Relaxed surfaces of Ga2SiGeCu2S8 (C2)

Miller indices refer to the conventional cell with roughly a = 7.1 Å, b = 10.9 Å, c = 7.1 Å, beta = 90.1°. A slab's termination, or an adsorbate's site, needn't be the most stable one. Unless it was free, the lattice is the bulk crystal's, which may come from another functional.

A (010) slab (4 Cu, 4 Ga, 2 Ge, 16 S and 2 Si atoms), relaxed in r2SCAN with the first 15 atoms held:
28
Lattice="7.1476 0 0 0.0032 7.1469 0 0 0 24.9499" pbc="T T F"
Cu 1.79 5.316 6.709
S 3.561 1.722 7.087
S 3.828 5.392 7.111
S 0 1.905 7.165
S 6.916 5.274 7.206
Ge 3.584 0.055 8.511
Ga 7.143 0.092 8.54
Ga 3.586 3.493 8.492
Si 7.14 3.518 8.523
S 5.318 0.091 9.923
S 5.456 3.529 9.854
S 1.694 3.618 9.854
S 1.833 7.056 9.923
Cu 1.772 1.77 11.225
Cu 5.379 5.377 11.225
S 3.658 1.841 12.531
S 3.494 5.301 12.486
S 7.069 1.704 12.604
S 0.083 5.443 12.556
Ge 3.519 3.592 13.934
Si 0.061 7.126 13.901
Ga 3.486 7.129 13.875
Ga 0.081 3.594 13.957
S 5.449 6.901 15.212
S 5.331 3.821 15.338
S 1.675 7.137 15.254
S 1.853 3.566 15.359
Cu 5.404 1.776 15.715

A (010) slab with CO added as an adsorbate (1 C, 4 Cu, 4 Ga, 2 Ge, 1 O, 16 S and 2 Si atoms), relaxed in r2SCAN with the first 15 atoms held:
30
Lattice="0.0032 7.1469 0 -7.1476 0 0 0 0 24.9499" pbc="T T F"
Cu -1.744 1.787 6.709
S -5.291 3.56 7.086
S -1.819 3.826 7.109
S -5.476 0 7.167
S -1.7 6.913 7.21
Ga -7.066 3.583 8.485
Ge -3.627 3.584 8.514
Si -7.088 7.138 8.52
Ga -3.663 7.142 8.549
S -0.061 1.694 9.849
S -7.084 5.453 9.849
S -3.501 1.832 9.929
S -3.644 5.315 9.929
Cu -5.375 1.77 11.225
Cu -1.769 5.377 11.225
S -1.851 0.069 12.548
S -5.328 7.049 12.53
S -1.679 3.515 12.558
S -5.438 3.633 12.579
Ge -3.6 0.021 13.949
Ga -0.002 0.086 13.91
Si -7.144 3.539 13.898
Ga -3.549 3.481 13.925
S -0.091 5.281 15.214
S -3.577 1.716 15.349
S -0.004 1.927 15.264
S -3.461 5.354 15.317
Cu -5.359 4.782 16.318
C -5.383 3.813 17.849
O -5.398 3.194 18.798

A (010) slab (4 Cu, 4 Ga, 2 Ge, 16 S and 2 Si atoms), relaxed in HSE06+D4 with the first 15 atoms held:
28
Lattice="0.0032 7.1469 0 -7.1476 0 0 0 0 24.9499" pbc="T T F"
Cu -1.744 1.787 6.709
S -5.291 3.56 7.086
S -1.819 3.826 7.109
S -5.476 0 7.167
S -1.7 6.913 7.21
Ga -7.066 3.583 8.485
Ge -3.627 3.584 8.514
Si -7.088 7.138 8.52
Ga -3.663 7.142 8.549
S -0.061 1.694 9.849
S -7.084 5.453 9.849
S -3.501 1.832 9.929
S -3.644 5.315 9.929
Cu -5.375 1.77 11.225
Cu -1.769 5.377 11.225
S -1.844 0.137 12.44
S -1.685 3.479 12.486
S -5.452 3.668 12.537
S -5.307 7.012 12.492
Ga -0.019 0.09 13.815
Si -0.016 3.519 13.828
Ge -3.556 0.061 13.859
Ga -3.547 3.498 13.852
S -0.249 5.269 15.123
S -7.141 1.908 15.178
S -3.313 5.397 15.223
S -3.594 1.735 15.263
Cu -5.366 5.314 15.671

A (010) slab with CO added as an adsorbate (1 C, 4 Cu, 4 Ga, 2 Ge, 1 O, 16 S and 2 Si atoms), relaxed in HSE06+D4 with the first 15 atoms held:
30
Lattice="0.0032 7.1469 0 -7.1476 0 0 0 0 24.9499" pbc="T T F"
Cu -1.744 1.787 6.709
S -5.291 3.56 7.086
S -1.819 3.826 7.109
S -5.476 0 7.167
S -1.7 6.913 7.21
Ga -7.066 3.583 8.485
Ge -3.627 3.584 8.514
Si -7.088 7.138 8.52
Ga -3.663 7.142 8.549
S -0.061 1.694 9.849
S -7.084 5.453 9.849
S -3.501 1.832 9.929
S -3.644 5.315 9.929
Cu -5.375 1.77 11.225
Cu -1.769 5.377 11.225
S -1.856 0.107 12.496
S -1.676 3.481 12.497
S -5.443 3.661 12.529
S -5.32 7.013 12.486
Ga -0.003 0.079 13.838
Ga -3.546 3.488 13.845
Si -0.001 3.537 13.827
Ge -3.597 0.024 13.882
S -0.111 5.274 15.126
S -7.143 1.922 15.183
S -3.428 5.364 15.224
S -3.59 1.723 15.267
Cu -5.348 4.771 16.187
C -5.374 3.65 17.661
O -5.402 2.946 18.537
